Relaxed structures: Na3AlGa2O6

In Na3AlGa2O6, every Na atom was replaced by Li, K, Rb or Ag. Each began in the structure of Na3AlGa2O6, and the atoms and the lattice relaxed within its symmetry.

Na3AlGa2O6 (C2/m), relaxed in PBEsol (our DFT code):
{"group": "C2/m", "cell": {"a": 5.108, "b": 8.846, "c": 5.592, "beta": 107.75}, "sites": [["Al", "2c", 0, 0, 0.5], ["Ga", "4h", 0, 0.3334, 0.5], ["Na", "2b", 0, 0.5, 0], ["Na", "4g", 0, 0.1679, 0], ["O", "4i", 0.2416, 0.5, 0.6953], ["O", "8j", 0.227, 0.1619, 0.6957]]}

Na3AlGa2O6 (C2/m), relaxed in r2SCAN (our DFT code):
{"group": "C2/m", "cell": {"a": 5.095, "b": 8.823, "c": 5.571, "beta": 107.77}, "sites": [["Al", "2c", 0, 0, 0.5], ["Ga", "4h", 0, 0.3334, 0.5], ["Na", "2b", 0, 0.5, 0], ["Na", "4g", 0, 0.1678, 0], ["O", "4i", 0.2414, 0.5, 0.695], ["O", "8j", 0.227, 0.1619, 0.6954]]}

Na3AlGa2O6 (C2/m), relaxed in OFR2 (VASP):
{"group": "C2/m", "cell": {"a": 5.103, "b": 8.839, "c": 5.564, "beta": 107.83}, "sites": [["Al", "2c", 0, 0, 0.5], ["Ga", "4h", 0, 0.3334, 0.5], ["Na", "2b", 0, 0.5, 0], ["Na", "4g", 0, 0.1678, 0], ["O", "4i", 0.2421, 0.5, 0.6964], ["O", "8j", 0.2274, 0.1618, 0.6968]]}

Na3AlGa2O6 (C2/m), relaxed in HSE06 (our DFT code):
{"group": "C2/m", "cell": {"a": 5.092, "b": 8.819, "c": 5.589, "beta": 107.7}, "sites": [["Al", "2c", 0, 0, 0.5], ["Ga", "4h", 0, 0.3334, 0.5], ["Na", "2b", 0, 0.5, 0], ["Na", "4g", 0, 0.1675, 0], ["O", "4i", 0.2409, 0.5, 0.6938], ["O", "8j", 0.2266, 0.162, 0.6943]]}

Na3AlGa2O6 (C2/m), relaxed in CAM-B3LYP (our DFT code):
{"group": "C2/m", "cell": {"a": 5.088, "b": 8.812, "c": 5.555, "beta": 107.8}, "sites": [["Al", "2c", 0, 0, 0.5], ["Ga", "4h", 0, 0.3334, 0.5], ["Na", "2b", 0, 0.5, 0], ["Na", "4g", 0, 0.1674, 0], ["O", "4i", 0.2409, 0.5, 0.694], ["O", "8j", 0.2268, 0.162, 0.6946]]}

Li3AlGa2O6 (C2/m), relaxed in HSE06 (our DFT code):
{"group": "C2/m", "cell": {"a": 4.971, "b": 8.611, "c": 5.059, "beta": 109.11}, "sites": [["Al", "2c", 0, 0, 0.5], ["Ga", "4h", 0, 0.3332, 0.5], ["Li", "2b", 0, 0.5, 0], ["Li", "4g", 0, 0.1643, 0], ["O", "4i", 0.25, 0, 0.2803], ["O", "8j", 0.2351, 0.1617, 0.721]]}

Li3AlGa2O6 (C2/m), relaxed in CAM-B3LYP (our DFT code):
{"group": "C2/m", "cell": {"a": 4.97, "b": 8.611, "c": 5.041, "beta": 109.15}, "sites": [["Al", "2c", 0, 0, 0.5], ["Ga", "4h", 0, 0.3332, 0.5], ["Li", "2b", 0, 0.5, 0], ["Li", "4g", 0, 0.1634, 0], ["O", "4i", 0.2499, 0.5, 0.7194], ["O", "8j", 0.2348, 0.1616, 0.7205]]}

K3AlGa2O6 (C2/m), relaxed in r2SCAN (our DFT code):
{"group": "C2/m", "cell": {"a": 5.211, "b": 9.027, "c": 6.245, "beta": 106.15}, "sites": [["Al", "2c", 0, 0, 0.5], ["Ga", "4h", 0, 0.3334, 0.5], ["K", "2b", 0, 0.5, 0], ["K", "4g", 0, 0.168, 0], ["O", "4i", 0.2327, 0.5, 0.6697], ["O", "8j", 0.2183, 0.1618, 0.6691]]}

K3AlGa2O6 (C2/m), relaxed in HSE06 (our DFT code):
{"group": "C2/m", "cell": {"a": 5.215, "b": 9.033, "c": 6.245, "beta": 106.16}, "sites": [["Al", "2c", 0, 0, 0.5], ["Ga", "4h", 0, 0.3334, 0.5], ["K", "2b", 0, 0.5, 0], ["K", "4g", 0, 0.1678, 0], ["O", "4i", 0.2324, 0.5, 0.6691], ["O", "8j", 0.2182, 0.1619, 0.6686]]}

K3AlGa2O6 (C2/m), relaxed in CAM-B3LYP (our DFT code):
{"group": "C2/m", "cell": {"a": 5.212, "b": 9.028, "c": 6.24, "beta": 106.17}, "sites": [["Al", "2c", 0, 0, 0.5], ["Ga", "4h", 0, 0.3334, 0.5], ["K", "2b", 0, 0.5, 0], ["K", "4g", 0, 0.1678, 0], ["O", "4i", 0.2321, 0.5, 0.6686], ["O", "8j", 0.2181, 0.162, 0.6681]]}

Rb3AlGa2O6 (C2/m), relaxed in r2SCAN (our DFT code):
{"group": "C2/m", "cell": {"a": 5.31, "b": 9.197, "c": 6.52, "beta": 105.75}, "sites": [["Al", "2c", 0, 0, 0.5], ["Ga", "4h", 0, 0.3334, 0.5], ["O", "4i", 0.2292, 0.5, 0.6598], ["O", "8j", 0.2151, 0.1619, 0.6593], ["Rb", "2b", 0, 0.5, 0], ["Rb", "4g", 0, 0.1674, 0]]}

Rb3AlGa2O6 (C2/m), relaxed in HSE06 (our DFT code):
{"group": "C2/m", "cell": {"a": 5.308, "b": 9.194, "c": 6.512, "beta": 105.76}, "sites": [["Al", "2c", 0, 0, 0.5], ["Ga", "4h", 0, 0.3333, 0.5], ["O", "4i", 0.229, 0.5, 0.6596], ["O", "8j", 0.2152, 0.162, 0.6591], ["Rb", "2b", 0, 0.5, 0], ["Rb", "4g", 0, 0.1673, 0]]}

Rb3AlGa2O6 (C2/m), relaxed in CAM-B3LYP (our DFT code):
{"group": "C2/m", "cell": {"a": 5.309, "b": 9.196, "c": 6.525, "beta": 105.73}, "sites": [["Al", "2c", 0, 0, 0.5], ["Ga", "4h", 0, 0.3333, 0.5], ["O", "4i", 0.2285, 0.5, 0.6586], ["O", "8j", 0.2149, 0.1621, 0.6581], ["Rb", "2b", 0, 0.5, 0], ["Rb", "4g", 0, 0.1673, 0]]}

Ag3AlGa2O6 (C2/m), relaxed in PBEsol (our DFT code):
{"group": "C2/m", "cell": {"a": 5.063, "b": 8.771, "c": 6.118, "beta": 105.96}, "sites": [["Ag", "2b", 0, 0.5, 0], ["Ag", "4g", 0, 0.1665, 0], ["Al", "2c", 0, 0, 0.5], ["Ga", "4h", 0, 0.3334, 0.5], ["O", "4i", 0.2349, 0.5, 0.6734], ["O", "8j", 0.2192, 0.1616, 0.6743]]}

Ag3AlGa2O6 (C2/m), relaxed in OFR2 (VASP):
{"group": "C2/m", "cell": {"a": 5.065, "b": 8.777, "c": 6.117, "beta": 105.83}, "sites": [["Ag", "2b", 0, 0.5, 0], ["Ag", "4g", 0, 0.1665, 0], ["Al", "2c", 0, 0, 0.5], ["Ga", "4h", 0, 0.3334, 0.5], ["O", "4i", 0.2344, 0.5, 0.6735], ["O", "8j", 0.2185, 0.1615, 0.6745]]}

Ag3AlGa2O6 (C2/m), relaxed in HSE06 (our DFT code):
{"group": "C2/m", "cell": {"a": 5.087, "b": 8.811, "c": 6.111, "beta": 106.03}, "sites": [["Ag", "2b", 0, 0.5, 0], ["Ag", "4g", 0, 0.1664, 0], ["Al", "2c", 0, 0, 0.5], ["Ga", "4h", 0, 0.3334, 0.5], ["O", "4i", 0.2339, 0.5, 0.6719], ["O", "8j", 0.2188, 0.1617, 0.6729]]}

Ag3AlGa2O6 (C2/m), held on the lattice of Na3AlGa2O6, relaxed in PBEsol (our DFT code):
{"group": "C2/m", "cell": {"a": 5.108, "b": 8.846, "c": 5.592, "beta": 107.75}, "sites": [["Ag", "2b", 0, 0.5, 0], ["Ag", "4g", 0, 0.1692, 0], ["Al", "2c", 0, 0, 0.5], ["Ga", "4h", 0, 0.3337, 0.5], ["O", "4i", 0.2373, 0.5, 0.68], ["O", "8j", 0.2212, 0.1615, 0.6796]]}

Ag3AlGa2O6 (C2/m), held on the lattice of Na3AlGa2O6, relaxed in r2SCAN (our DFT code):
{"group": "C2/m", "cell": {"a": 5.095, "b": 8.823, "c": 5.571, "beta": 107.77}, "sites": [["Ag", "2b", 0, 0.5, 0], ["Ag", "4g", 0, 0.1693, 0], ["Al", "2c", 0, 0, 0.5], ["Ga", "4h", 0, 0.3337, 0.5], ["O", "4i", 0.2369, 0.5, 0.6793], ["O", "8j", 0.221, 0.1616, 0.6787]]}

Ag3AlGa2O6 (C2/m), held on the lattice of Na3AlGa2O6, relaxed in HSE06 (our DFT code):
{"group": "C2/m", "cell": {"a": 5.092, "b": 8.819, "c": 5.589, "beta": 107.7}, "sites": [["Ag", "2b", 0, 0.5, 0], ["Ag", "4g", 0, 0.1685, 0], ["Al", "2c", 0, 0, 0.5], ["Ga", "4h", 0, 0.3336, 0.5], ["O", "4i", 0.2365, 0.5, 0.6787], ["O", "8j", 0.2211, 0.1617, 0.6787]]}

Ag3AlGa2O6 (C2/m), held on the lattice of Na3AlGa2O6, relaxed in CAM-B3LYP (our DFT code):
{"group": "C2/m", "cell": {"a": 5.088, "b": 8.812, "c": 5.555, "beta": 107.8}, "sites": [["Ag", "2b", 0, 0.5, 0], ["Ag", "4g", 0, 0.1685, 0], ["Al", "2c", 0, 0, 0.5], ["Ga", "4h", 0, 0.3336, 0.5], ["O", "4i", 0.2364, 0.5, 0.6785], ["O", "8j", 0.2211, 0.1617, 0.6786]]}
